Relaxed surfaces of Mg2PtIn (P63/mmc)

Miller indices refer to the conventional cell with roughly a = 4.7 Å, c = 8.4 Å. A slab's termination, or an adsorbate's site, needn't be the most stable one. Unless it was free, the lattice is the bulk crystal's, which may come from another functional.

A (10-12) slab (6 In, 12 Mg and 6 Pt atoms), relaxed in RPBE:
24
Lattice="4.7198 0 0 0 11.8327 0 0 0 22.2203" pbc="T T F"
Mg 2.36 4.455 7.43
Pt 0 2.828 7.58
In 2.36 1.484 7.695
In 0 7.876 8.062
Mg 2.36 9.567 8.252
Mg 0 11.6 8.254
Mg 0 5.025 9.033
Pt 2.36 6.792 9.132
Pt 2.36 11.701 10.019
Mg 0 2.128 10.135
In 2.36 4.832 11.04
Mg 0 6.968 11.124
Mg 2.36 8.763 11.096
In 0 10.898 11.18
Mg 2.36 1.77 12.086
Pt 0 4.03 12.202
Pt 0 8.939 13.088
Mg 2.36 10.706 13.188
Mg 2.36 4.13 13.966
Mg 0 6.163 13.968
In 2.36 7.855 14.158
In 0 2.414 14.526
Pt 2.36 1.07 14.64
Mg 0 11.276 14.79

A (10-12) slab with Cl added as an adsorbate (1 Cl, 12 In, 24 Mg and 12 Pt atoms), relaxed in RPBE with the first 28 atoms held:
49
Lattice="9.4396 0 0 0 11.8327 0 0 0 22.2203" pbc="T T F"
Mg 2.36 4.455 6.18
Mg 7.08 4.455 6.18
Pt 0 2.828 6.33
Pt 4.72 2.828 6.33
In 2.36 1.484 6.445
In 7.08 1.484 6.445
In 0 7.876 6.812
In 4.72 7.876 6.812
Mg 2.36 9.567 7.002
Mg 7.08 9.567 7.002
Mg 0 11.6 7.004
Mg 4.72 11.6 7.004
Mg 0 5.025 7.783
Mg 4.72 5.025 7.783
Pt 2.36 6.792 7.882
Pt 7.08 6.792 7.882
Pt 2.36 11.701 8.769
Pt 7.08 11.701 8.769
Mg 0 2.128 8.885
Mg 4.72 2.128 8.885
In 2.36 4.832 9.79
In 7.08 4.832 9.79
Mg 2.36 8.763 9.846
Mg 7.08 8.763 9.846
Mg 0 6.968 9.874
Mg 4.72 6.968 9.874
In 0 10.898 9.93
In 4.72 10.898 9.93
Mg 2.359 1.913 10.722
Mg 7.079 1.745 10.888
Pt 0.013 4.098 11.02
Pt 4.706 4.099 11.021
Mg 2.361 11.034 11.584
Pt 4.738 8.908 11.836
Pt 9.412 8.907 11.836
Mg 7.077 10.572 12.029
Mg 2.358 3.897 12.749
Mg 7.077 4.375 12.697
Mg 0.292 6.277 12.731
Mg 4.42 6.278 12.731
In 7.075 7.638 12.88
In 4.817 2.352 13.194
In 9.339 2.351 13.193
In 2.356 8.699 13.235
Pt 2.359 1.124 13.31
Pt 7.078 0.899 13.432
Mg 0.109 11.218 13.523
Mg 4.608 11.219 13.527
Cl 2.354 5.661 14.451

A (10-12) slab with Cl added as an adsorbate (1 Cl, 12 In, 24 Mg and 12 Pt atoms), relaxed in RPBE with the first 28 atoms held:
49
Lattice="9.4396 0 0 0 11.8327 0 0 0 22.2203" pbc="T T F"
Mg 2.36 4.455 6.18
Mg 7.08 4.455 6.18
Pt 0 2.828 6.33
Pt 4.72 2.828 6.33
In 2.36 1.484 6.445
In 7.08 1.484 6.445
In 0 7.876 6.812
In 4.72 7.876 6.812
Mg 2.36 9.567 7.002
Mg 7.08 9.567 7.002
Mg 0 11.6 7.004
Mg 4.72 11.6 7.004
Mg 0 5.025 7.783
Mg 4.72 5.025 7.783
Pt 2.36 6.792 7.882
Pt 7.08 6.792 7.882
Pt 2.36 11.701 8.769
Pt 7.08 11.701 8.769
Mg 0 2.128 8.885
Mg 4.72 2.128 8.885
In 2.36 4.832 9.79
In 7.08 4.832 9.79
Mg 2.36 8.763 9.846
Mg 7.08 8.763 9.846
Mg 0 6.968 9.874
Mg 4.72 6.968 9.874
In 0 10.898 9.93
In 4.72 10.898 9.93
Mg 2.604 1.761 10.818
Mg 6.836 1.762 10.816
Pt 4.72 3.953 10.943
Pt 0 4.092 10.988
Pt -0.001 8.924 11.832
Pt 4.719 8.945 11.817
Mg 2.244 10.736 11.95
Mg 7.195 10.739 11.947
In 0 1.86 12.626
Mg 2.247 4.055 12.732
Mg 7.191 4.053 12.732
Mg 4.721 6.083 12.723
Mg 9.437 6.219 12.726
In 2.387 7.86 12.919
In 7.051 7.865 12.921
Pt 2.461 1.109 13.369
Pt 6.977 1.113 13.366
In 4.718 2.6 13.533
Mg 4.72 11.301 13.475
Mg 0.001 10.838 14.039
Cl 9.409 10.447 16.261

A (10-12) slab (12 In, 24 Mg and 12 Pt atoms), relaxed in RPBE with the first 28 atoms held:
48
Lattice="9.4396 0 0 0 11.8327 0 0 0 22.2203" pbc="T T F"
Mg 2.36 4.455 6.18
Mg 7.08 4.455 6.18
Pt 0 2.828 6.33
Pt 4.72 2.828 6.33
In 2.36 1.484 6.445
In 7.08 1.484 6.445
In 0 7.876 6.812
In 4.72 7.876 6.812
Mg 2.36 9.567 7.002
Mg 7.08 9.567 7.002
Mg 0 11.6 7.004
Mg 4.72 11.6 7.004
Mg 0 5.025 7.783
Mg 4.72 5.025 7.783
Pt 2.36 6.792 7.882
Pt 7.08 6.792 7.882
Pt 2.36 11.701 8.769
Pt 7.08 11.701 8.769
Mg 0 2.128 8.885
Mg 4.72 2.128 8.885
In 2.36 4.832 9.79
In 7.08 4.832 9.79
Mg 2.36 8.763 9.846
Mg 7.08 8.763 9.846
Mg 0 6.968 9.874
Mg 4.72 6.968 9.874
In 0 10.898 9.93
In 4.72 10.898 9.93
Mg 2.36 1.775 10.826
Mg 7.08 1.781 10.843
Pt 0 4.036 10.966
Pt 4.719 4.036 10.966
Pt -0.001 8.941 11.832
Pt 4.72 8.94 11.832
Mg 2.361 10.709 11.922
Mg 7.079 10.704 11.928
Mg 2.36 4.121 12.705
Mg 7.079 4.18 12.71
Mg 0.022 6.172 12.722
Mg 4.696 6.172 12.721
In 7.079 7.825 12.887
In 2.359 7.868 12.92
In 4.728 2.436 13.298
In 9.431 2.438 13.3
Pt 2.359 1.075 13.38
Pt 7.08 1.06 13.392
Mg 4.721 11.288 13.516
Mg 9.438 11.29 13.513

A (10-12) slab (8 In, 16 Mg and 8 Pt atoms), relaxed in r2SCAN:
32
Lattice="4.632 0 0 0 11.6385 0 0 0 24.9955" pbc="T T F"
Pt 0 2.935 7.516
Mg 2.316 4.561 7.458
In 2.316 1.593 7.621
In 0 7.697 8.074
Mg 2.316 9.395 8.168
Mg 0 11.41 8.16
Mg 0 4.902 9.214
Pt 2.316 6.775 9.197
Pt 2.316 11.576 9.838
Mg 0 2.039 9.929
Mg 2.316 8.895 11.023
Mg 0 7.026 11.108
In 0 10.907 11.138
In 2.316 4.971 11.184
Mg 2.316 1.95 11.759
Pt 0 3.82 11.989
Pt 0 8.973 13.007
Mg 2.316 10.844 13.236
In 2.316 7.822 13.811
In 0 1.886 13.858
Mg 0 5.768 13.887
Mg 2.316 3.898 13.972
Mg 0 10.754 15.066
Pt 2.316 1.217 15.157
Pt 2.316 6.018 15.799
Mg 0 7.892 15.782
Mg 0 1.384 16.835
Mg 2.316 3.398 16.828
In 0 5.096 16.921
In 2.316 11.201 17.375
Mg 2.316 8.233 17.537
Pt 0 9.859 17.479

A (0001) slab (4 In, 8 Mg and 4 Pt atoms), relaxed in r2SCAN:
16
Lattice="4.632 0 0 -2.316 4.0115 0 0 0 29.8992" pbc="T T F"
Mg 2.316 1.337 7.273
In 0 0 8.485
Pt 0 2.674 8.657
Mg 2.316 1.337 10.091
Mg 0 2.674 11.371
Pt 2.316 1.337 12.824
In 0 0 12.851
Mg 0 2.674 14.299
Mg 2.316 1.337 15.601
In 0 0 17.048
Pt 0 2.674 17.075
Mg 2.316 1.337 18.529
Mg 0 2.674 19.808
Pt 2.316 1.337 21.242
In 0 0 21.415
Mg 0 2.674 22.626

A (20-23) slab (14 In, 28 Mg and 14 Pt atoms), relaxed in r2SCAN:
56
Lattice="4.632 0 0 2.316 20.7166 0 0 0 25.9813" pbc="T T F"
Mg 2.316 5.319 7.387
Pt 4.632 3.734 7.745
In 4.632 8.723 7.695
Mg 2.316 10.556 7.827
In 2.316 2.44 8.049
Pt 2.316 7.806 8.825
Mg 4.632 0.797 8.852
Mg 4.632 6.009 8.978
Mg 4.632 14.476 8.963
Mg 4.632 19.571 9.129
In 2.316 17.94 9.246
Pt 2.316 12.883 9.311
In 4.632 11.623 9.757
Mg 4.632 3.314 10.299
Pt 4.632 17.035 10.408
Pt 2.316 1.211 10.534
Mg 2.316 15.257 10.496
Mg 4.632 8.175 10.745
Mg 2.316 9.93 10.655
In 2.316 6.203 10.952
In 4.632 0.68 11.846
Mg 2.316 12.554 11.971
Mg 4.632 19.304 12.034
Pt 4.632 5.428 12.053
Mg 2.316 3.459 12.171
Pt 4.632 10.432 12.271
Mg 2.316 17.422 12.342
In 4.632 15.264 12.417
Mg 4.632 7.7 13.639
In 2.316 9.858 13.564
Pt 2.316 14.689 13.71
Mg 2.316 0.946 13.811
Mg 2.316 5.817 13.948
Pt 2.316 19.693 13.928
Mg 4.632 12.567 14.01
In 4.632 3.724 14.135
In 4.632 18.918 15.029
Mg 2.316 16.946 15.237
Mg 4.632 15.191 15.326
Pt 2.316 3.193 15.447
Mg 4.632 9.864 15.485
Pt 2.316 8.086 15.573
Mg 4.632 1.091 15.683
In 2.316 13.498 16.224
In 4.632 7.181 16.735
Pt 4.632 12.238 16.67
Mg 2.316 5.55 16.852
Mg 2.316 10.645 17.019
Mg 2.316 19.113 17.003
Mg 4.632 3.608 17.129
Pt 4.632 17.316 17.156
In 2.316 1.965 17.932
Pt 4.632 0.67 18.236
Mg 4.632 14.565 18.155
In 2.316 16.399 18.286
Mg 4.632 19.803 18.594

A (10-11) slab (12 In, 24 Mg and 12 Pt atoms), relaxed in r2SCAN with the first 18 atoms held:
48
Lattice="9.2641 0 0 2.316 9.337 0 0 0 25.2071" pbc="T T F"
Mg 2.316 0.346 10.792
Mg 6.948 0.346 10.792
Mg 4.632 4.727 11.396
Mg 9.264 4.727 11.396
In 2.316 7.793 11.374
In 6.948 7.793 11.374
Pt 2.316 2.838 11.978
Pt 6.948 2.838 11.978
Pt 4.632 7.219 12.582
Pt 9.264 7.219 12.582
In 4.632 2.263 13.185
In 9.264 2.263 13.185
Mg 2.316 5.33 13.164
Mg 6.948 5.33 13.164
Mg 2.316 0.374 13.767
Mg 6.948 0.374 13.767
Mg 2.316 7.959 14.415
Mg 6.948 7.959 14.415
Mg 9.246 2.102 7.503
In 2.424 0.393 7.735
In 6.814 0.415 7.736
Mg 6.952 6.214 8.016
Mg 2.304 6.23 8.051
Pt 9.263 4.662 8.66
Pt 4.627 4.76 8.723
Pt 6.936 8.814 8.966
Pt 2.307 8.955 8.982
In 2.309 3.545 9.283
In 6.949 3.538 9.276
Mg 4.632 7.188 9.526
Mg 9.255 7.172 9.495
Mg 4.627 2.018 9.993
Mg 9.26 2.036 10.349
In 9.267 5.733 14.764
Mg 2.32 3.025 14.96
Mg 6.955 2.961 15.177
In 4.631 6.233 15.164
Pt 9.236 1.091 15.603
Pt 4.667 1.158 15.627
Pt 7.022 5.542 16.14
Pt 2.243 5.489 16.167
Mg 9.401 3.551 16.837
Mg 4.525 3.781 16.767
In 6.955 0.261 16.859
In 2.316 0.798 16.939
Mg 2.671 7.956 17.277
Mg 6.612 8.003 17.277
Mg 9.262 6.474 17.568

A (10-10) slab (6 In, 12 Mg and 6 Pt atoms), relaxed in r2SCAN:
24
Lattice="4.632 0 0 0 8.4314 0 0 0 26.3744" pbc="T T F"
In 0 2.108 7.194
Mg 2.316 4.818 8.477
Mg 2.316 7.829 8.477
Pt 2.316 2.108 8.577
Pt 0 6.324 9.716
Mg 0 0.63 9.881
Mg 0 3.586 9.881
In 2.316 6.324 11.122
In 2.316 2.108 11.219
Mg 0 4.869 12.53
Mg 0 7.778 12.53
Pt 0 2.108 12.572
Mg 2.316 0.653 13.844
Mg 2.316 3.563 13.844
Pt 2.316 6.324 13.802
In 0 6.324 15.155
In 0 2.108 15.253
Mg 2.316 4.845 16.493
Mg 2.316 7.802 16.493
Pt 2.316 2.108 16.659
Pt 0 6.324 17.797
Mg 0 0.602 17.898
Mg 0 3.613 17.898
In 2.316 6.324 19.181

A (11-20) slab (10 In, 20 Mg and 10 Pt atoms), relaxed in r2SCAN with the first 8 atoms held:
40
Lattice="8.0229 0 0 0 8.4314 0 0 0 23.6041" pbc="T T F"
Mg 5.349 0.652 11.802
In 0 2.108 11.802
Pt 2.674 2.108 11.802
Mg 5.349 3.564 11.802
Mg 2.674 4.867 11.802
In 0 6.324 11.802
Pt 5.349 6.324 11.802
Mg 2.674 7.78 11.802
In 0.107 2.108 6.923
In 7.916 6.324 6.923
Mg 5.361 0.604 7.101
Mg 5.361 3.612 7.101
Mg 2.662 4.82 7.101
Mg 2.662 7.828 7.101
Pt 2.741 2.108 7.364
Pt 5.282 6.324 7.364
Mg 1.331 0.663 9.447
Pt 6.797 2.108 9.409
Mg 1.331 3.553 9.447
Mg 6.692 4.878 9.447
Pt 1.226 6.324 9.409
Mg 6.692 7.769 9.447
In 4.123 2.108 9.545
In 3.9 6.324 9.545
In 4.123 2.108 14.059
In 3.9 6.324 14.059
Mg 1.331 0.663 14.157
Pt 6.797 2.108 14.195
Mg 1.331 3.553 14.157
Mg 6.692 4.878 14.157
Pt 1.226 6.324 14.195
Mg 6.692 7.769 14.157
Pt 2.741 2.108 16.241
Pt 5.282 6.324 16.241
Mg 5.361 0.604 16.503
Mg 5.361 3.612 16.503
Mg 2.662 4.82 16.503
Mg 2.662 7.828 16.503
In 0.107 2.108 16.681
In 7.916 6.324 16.681

A (10-13) slab (10 In, 20 Mg and 10 Pt atoms), relaxed in r2SCAN with the first 10 atoms held:
40
Lattice="4.632 0 0 2.316 14.694 0 0 0 24.6979" pbc="T T F"
In 4.632 3.628 10.623
In 2.316 9.333 11.774
Mg 2.316 6.307 12.115
Pt 4.632 1.438 12.157
Mg 4.632 11.263 12.199
Pt 4.632 8.238 12.541
Mg 2.316 13.106 12.499
Mg 2.316 3.369 12.582
In 2.316 0.343 12.924
In 4.632 6.047 14.075
In 4.632 1.373 7.208
Mg 2.316 13.137 7.527
Mg 2.316 2.98 7.663
In 2.316 6.635 7.774
Mg 4.632 4.903 7.941
Pt 4.632 7.923 7.947
Pt 2.316 0.206 8.078
Mg 2.316 9.554 8.12
In 4.632 12.555 9.334
Pt 2.316 4.721 9.804
Mg 4.632 9.63 9.892
Mg 2.316 14.558 9.937
Mg 4.632 6.675 10.242
Pt 2.316 11.502 10.191
Mg 2.316 1.671 10.273
Mg 2.316 8.004 14.425
Mg 4.632 3.001 14.456
Pt 4.632 12.867 14.507
Mg 4.632 0.046 14.806
Mg 4.632 9.812 14.761
Pt 2.316 4.955 14.894
In 2.316 11.815 15.364
Mg 2.316 0.122 16.578
Pt 2.316 9.47 16.62
Pt 4.632 1.753 16.751
Mg 4.632 4.773 16.757
In 2.316 3.041 16.924
Mg 2.316 6.696 17.035
Mg 4.632 11.233 17.171
In 4.632 8.303 17.49

A (11-26) slab (18 In, 36 Mg and 18 Pt atoms), relaxed in r2SCAN with the first 24 atoms held:
72
Lattice="8.0229 0 0 0 16.2539 0 0 0 24.038" pbc="T T F"
Mg 5.349 4.712 10.774
In 4.011 7.447 10.818
Pt 6.686 7.447 10.818
Mg 6.686 12.839 10.774
In 0 15.574 10.818
Pt 5.349 15.574 10.818
Mg 6.686 2.055 10.861
Mg 5.349 10.182 10.861
Mg 1.337 2.732 11.976
In 0 5.467 12.019
Pt 2.674 5.467 12.019
Mg 2.674 10.859 11.976
Pt 1.337 13.594 12.019
In 4.011 13.594 12.019
Mg 2.674 0.075 12.062
Mg 1.337 8.202 12.062
Mg 5.349 0.752 13.177
In 4.011 3.487 13.22
Pt 6.686 3.487 13.22
Mg 6.686 8.879 13.177
In 0 11.614 13.22
Pt 5.349 11.614 13.22
Mg 5.349 6.222 13.264
Mg 6.686 14.349 13.264
Mg 3.098 2.895 7.087
Mg 0.913 11.022 7.087
Mg 2.359 7.894 7.445
Mg 1.652 16.021 7.445
In 4.317 5.642 7.488
In 7.718 13.769 7.488
Pt 1.648 5.21 7.628
Pt 2.364 13.337 7.628
In 0.048 3.054 7.989
In 3.963 11.181 7.989
Mg 6.669 0.438 8.351
Mg 7.032 5.775 8.392
Mg 5.365 8.565 8.351
Mg 5.002 13.902 8.392
Pt 5.416 3.32 8.537
Pt 6.618 11.447 8.537
In 4.019 1.178 9.392
In 8.015 9.305 9.392
Pt 1.337 1.323 9.667
Mg 2.674 3.928 9.72
Pt 2.675 9.45 9.667
Mg 1.338 12.055 9.72
Mg 1.388 6.612 9.773
Mg 2.624 14.738 9.773
Mg 1.388 4.322 14.265
Mg 2.674 7.006 14.318
Mg 2.624 12.449 14.265
Mg 1.338 15.133 14.318
Pt 2.675 1.484 14.371
Pt 1.337 9.611 14.371
In 8.015 1.629 14.646
In 4.019 9.756 14.646
Pt 5.416 7.614 15.501
Pt 6.618 15.741 15.501
Mg 7.032 5.159 15.646
Mg 5.002 13.286 15.646
Mg 5.365 2.369 15.687
Mg 6.669 10.496 15.687
In 0.048 7.88 16.049
In 3.963 16.007 16.049
Pt 1.648 5.724 16.41
Pt 2.364 13.851 16.41
Mg 2.359 3.04 16.593
In 4.317 5.292 16.55
Mg 1.652 11.167 16.593
In 7.718 13.419 16.55
Mg 3.098 8.039 16.951
Mg 0.913 16.166 16.951

A (0001) slab (16 In, 32 Mg and 16 Pt atoms), relaxed in r2SCAN:
64
Lattice="9.2641 0 0 -4.632 8.0229 0 0 0 29.8992" pbc="T T F"
Mg 1.679 0.967 7.196
Mg 0.029 5.363 7.243
Mg 7.474 1.015 7.255
Mg 4.618 5.962 7.255
In 6.908 3.986 8.211
In 4.625 0.075 8.258
In 2.379 3.965 8.258
Pt 0.004 2.665 8.564
Pt -2.321 6.69 8.564
Pt 2.29 6.668 8.559
Pt 4.659 2.687 8.882
In 4.602 8.003 9.431
Mg 2.486 1.433 9.978
Mg -0.024 5.332 10.033
Mg 6.786 1.486 10.084
Mg 4.682 5.13 10.084
Mg 0.073 2.634 11.293
Mg 2.312 6.681 11.304
Mg -2.312 6.766 11.293
Mg 4.572 2.637 11.537
In -2.302 4.017 12.683
Pt 2.315 1.334 12.757
Pt 0.004 5.349 12.773
In 4.619 8.013 12.791
Pt 6.932 1.348 12.86
In 2.307 4.012 12.889
Pt 4.636 5.325 12.86
In -0.002 8.011 12.889
Mg -0.054 2.683 14.222
Mg -2.333 6.631 14.222
Mg 2.34 6.697 14.282
Mg 4.703 2.713 14.373
Mg 2.257 1.301 15.478
Mg 7.014 1.33 15.628
Mg -0.013 5.339 15.568
Mg 4.661 5.406 15.628
In 4.653 0.001 16.962
Pt 0.028 2.665 16.99
In 2.33 4.025 16.962
Pt -2.308 6.711 16.99
Pt 4.644 2.679 17.093
In -2.292 4.023 17.06
Pt 2.323 6.688 17.078
In 4.63 8.019 17.168
Mg 2.388 1.376 18.314
Mg 0.016 5.355 18.547
Mg 6.886 1.38 18.558
Mg 4.64 5.27 18.558
Mg 0.174 2.528 19.767
Mg 2.352 6.704 19.817
Mg -2.354 6.906 19.767
Mg 4.474 2.58 19.873
In -2.274 4.033 20.419
Pt 2.301 1.326 20.969
Pt 6.956 1.349 21.287
Pt 4.648 5.346 21.287
Pt 0.038 5.368 21.292
In 0.051 0.027 21.64
In 4.58 0.049 21.592
In 2.334 3.939 21.592
Mg -0.515 2.999 22.596
Mg -2.29 6.074 22.596
Mg 2.299 6.674 22.608
Mg 5.281 3.046 22.655
